Relaxed structures: P63/mmc Ti(0001) on F-43m ZnTe(110)

15 cells of Ti(0001) on 4 of ZnTe(110), with [11-20] along [1-10]; the film is strained by −2.1% and −4.1% in the plane and +1.9% along its normal. The learned potential PET-MAD placed the film on the substrate, for up to three pairs of terminations. DFT then relaxed up to 6 Å on each side of the interface, with the rest of the substrate held and the rest of the film rigid, and the same atoms of each slab alone.

The interface (Te36Ti75Zn36), relaxed in r2SCAN+rVV10:
147
Lattice="-8.606 0 0 -4.303 -12.1707 0 0 0 43.2" pbc="T T F"
Te -10.761 -7.771 7.085
Te -6.458 -7.771 7.085
Te -6.458 -1.685 7.085
Te -2.155 -1.685 7.085
Zn -8.611 -6.551 7.813
Zn -4.308 -6.551 7.813
Zn -8.611 -0.466 7.813
Zn -4.308 -0.466 7.813
Zn -10.759 -9.112 9.346
Zn -6.456 -9.112 9.346
Zn -6.456 -3.026 9.346
Zn -2.153 -3.026 9.346
Te -8.609 -10.642 9.45
Te -4.306 -10.642 9.45
Te -8.609 -4.557 9.45
Te -4.306 -4.557 9.45
Te -10.757 -7.623 11.554
Te -6.454 -7.623 11.554
Zn -8.605 -6.096 11.597
Zn -4.302 -6.096 11.597
Te -6.454 -1.538 11.554
Te -2.151 -1.538 11.554
Zn -8.605 -0.011 11.597
Zn -4.302 -0.011 11.597
Te -8.606 -10.649 13.72
Te -4.303 -10.649 13.72
Zn -10.758 -9.128 13.72
Zn -6.455 -9.128 13.72
Te -8.606 -4.564 13.72
Te -4.303 -4.564 13.72
Zn -6.455 -3.043 13.72
Zn -2.151 -3.043 13.72
Te -10.758 -7.607 15.871
Te -6.455 -7.607 15.871
Zn -8.606 -6.085 15.871
Zn -4.303 -6.085 15.871
Te -6.455 -1.521 15.871
Te -2.151 -1.521 15.871
Zn -4.303 0 15.871
Zn 0 0 15.871
Te -8.606 -10.649 18.023
Te -4.303 -10.649 18.023
Zn -10.758 -9.128 18.023
Zn -6.455 -9.128 18.023
Te -8.606 -4.564 18.023
Te -4.303 -4.564 18.023
Zn -6.455 -3.043 18.023
Zn -2.151 -3.043 18.023
Zn -4.32 -6.142 20.131
Te -2.143 -1.484 20.14
Zn -8.596 -12.139 20.215
Te -10.761 -7.615 20.184
Te -6.478 -7.622 20.154
Zn -8.623 -6.094 20.161
Te -6.439 -1.494 20.192
Zn -8.584 -0.016 20.156
Zn -6.44 -9.215 22.195
Te -4.33 -4.51 22.172
Zn -2.133 -3.085 22.217
Te -8.59 -4.582 22.285
Te -4.268 -10.708 22.367
Zn -10.744 -9.082 22.366
Zn -6.484 -2.99 22.351
Te -8.62 -10.695 22.465
Te -2.273 -1.569 24.346
Te -6.181 -7.803 24.465
Te -10.65 -7.607 24.654
Zn -8.591 -5.54 24.72
Zn -4.65 -4.94 24.692
Ti -6.575 -10.866 24.811
Zn -12.205 -11.053 24.923
Te -6.517 -2.166 24.928
Zn -9.445 -10.962 25.143
Ti -8.317 -8.44 26.308
Ti -2.496 -3.785 26.6
Ti -3.929 -1.351 26.578
Ti -3.887 -6.456 26.718
Ti -0.812 -1.39 26.687
Ti -11.022 -9.317 26.82
Ti -6.765 -6.17 26.756
Ti -8.129 -3.772 26.773
Ti -5.632 -9.001 26.897
Ti -5.28 -3.829 26.928
Ti -6.647 -0.255 26.901
Ti -9.647 -6.196 26.979
Ti -7.778 -10.961 27.081
Ti -4.722 -11.186 27.192
Ti -9.764 -7.97 29.021
Ti -3.934 -8 28.956
Ti -6.937 -7.844 28.966
Ti -2.6 -5.412 29.018
Ti -9.658 -3.122 29.022
Ti -6.79 -2.907 29.012
Ti -2.421 -0.592 29.015
Ti -5.341 -5.537 29.091
Ti -8.13 -5.399 29.111
Ti -3.813 -2.983 29.075
Ti -5.125 -0.603 29.099
Ti -11.13 -10.504 29.205
Ti -8.28 -0.635 29.194
Ti -5.467 -10.278 29.439
Ti -8.313 -10.22 29.355
Ti -9.695 -11.116 31.507
Ti -6.826 -11.116 31.507
Ti -3.957 -11.116 31.507
Ti -11.129 -8.682 31.507
Ti -8.26 -8.682 31.507
Ti -5.392 -8.682 31.507
Ti -9.695 -6.248 31.507
Ti -6.826 -6.248 31.507
Ti -3.957 -6.248 31.507
Ti -8.26 -3.814 31.507
Ti -5.392 -3.814 31.507
Ti -2.523 -3.814 31.507
Ti -6.826 -1.38 31.507
Ti -3.957 -1.38 31.507
Ti -1.089 -1.38 31.507
Ti -11.133 -10.352 33.901
Ti -8.265 -10.352 33.901
Ti -5.396 -10.352 33.901
Ti -9.699 -7.918 33.901
Ti -6.83 -7.918 33.901
Ti -3.962 -7.918 33.901
Ti -8.265 -5.484 33.901
Ti -5.396 -5.484 33.901
Ti -2.527 -5.484 33.901
Ti -6.83 -3.05 33.901
Ti -3.962 -3.05 33.901
Ti -1.093 -3.05 33.901
Ti -8.265 -0.615 33.901
Ti -5.396 -0.615 33.901
Ti -2.527 -0.615 33.901
Ti -9.7 -11.13 36.117
Ti -6.832 -11.13 36.117
Ti -3.963 -11.13 36.117
Ti -11.135 -8.696 36.117
Ti -8.266 -8.696 36.117
Ti -5.397 -8.696 36.117
Ti -9.7 -6.262 36.117
Ti -6.832 -6.262 36.117
Ti -3.963 -6.262 36.117
Ti -8.266 -3.828 36.117
Ti -5.397 -3.828 36.117
Ti -2.529 -3.828 36.117
Ti -6.832 -1.393 36.117
Ti -3.963 -1.393 36.117
Ti -1.094 -1.393 36.117

The strained slab of P63/mmc Ti(0001) alone (Ti75), relaxed in r2SCAN+rVV10:
75
Lattice="-8.606 0 0 -4.303 -12.1707 0 0 0 22.4" pbc="T T F"
Ti -9.735 -11.053 6.576
Ti -6.868 -11.055 6.572
Ti -3.999 -11.054 6.58
Ti -11.172 -8.619 6.574
Ti -8.302 -8.62 6.578
Ti -5.436 -8.62 6.578
Ti -9.736 -6.186 6.579
Ti -6.867 -6.186 6.572
Ti -4 -6.186 6.577
Ti -8.302 -3.751 6.58
Ti -5.433 -3.75 6.578
Ti -2.566 -3.752 6.573
Ti -6.869 -1.316 6.571
Ti -3.998 -1.318 6.581
Ti -1.129 -1.319 6.576
Ti -11.171 -10.287 8.782
Ti -8.301 -10.29 8.781
Ti -5.436 -10.289 8.781
Ti -9.739 -7.856 8.782
Ti -6.87 -7.852 8.782
Ti -4 -7.855 8.782
Ti -8.302 -5.421 8.782
Ti -5.437 -5.42 8.781
Ti -2.566 -5.419 8.781
Ti -6.868 -2.983 8.781
Ti -3.999 -2.988 8.784
Ti -1.135 -2.987 8.782
Ti -8.302 -0.554 8.782
Ti -5.437 -0.552 8.779
Ti -2.565 -0.55 8.781
Ti -9.74 -11.06 11.203
Ti -6.872 -11.06 11.203
Ti -4.003 -11.06 11.203
Ti -11.175 -8.626 11.203
Ti -8.306 -8.626 11.203
Ti -5.437 -8.626 11.203
Ti -9.74 -6.192 11.203
Ti -6.872 -6.192 11.203
Ti -4.003 -6.192 11.203
Ti -8.306 -3.758 11.203
Ti -5.437 -3.758 11.203
Ti -2.569 -3.758 11.203
Ti -6.872 -1.324 11.203
Ti -4.003 -1.324 11.203
Ti -1.134 -1.324 11.203
Ti -11.179 -10.296 13.597
Ti -8.31 -10.296 13.597
Ti -5.442 -10.296 13.597
Ti -9.745 -7.862 13.597
Ti -6.876 -7.862 13.597
Ti -4.007 -7.862 13.597
Ti -8.31 -5.428 13.597
Ti -5.441 -5.428 13.597
Ti -2.573 -5.428 13.597
Ti -6.876 -2.994 13.597
Ti -4.007 -2.994 13.597
Ti -1.139 -2.994 13.597
Ti -8.31 -0.56 13.597
Ti -5.442 -0.56 13.597
Ti -2.573 -0.56 13.597
Ti -9.746 -11.074 15.812
Ti -6.877 -11.074 15.812
Ti -4.009 -11.074 15.812
Ti -11.18 -8.64 15.812
Ti -8.312 -8.64 15.812
Ti -5.443 -8.64 15.812
Ti -9.746 -6.206 15.812
Ti -6.877 -6.206 15.812
Ti -4.009 -6.206 15.812
Ti -8.312 -3.772 15.812
Ti -5.443 -3.772 15.812
Ti -2.574 -3.772 15.812
Ti -6.877 -1.338 15.812
Ti -4.009 -1.338 15.812
Ti -1.14 -1.338 15.812
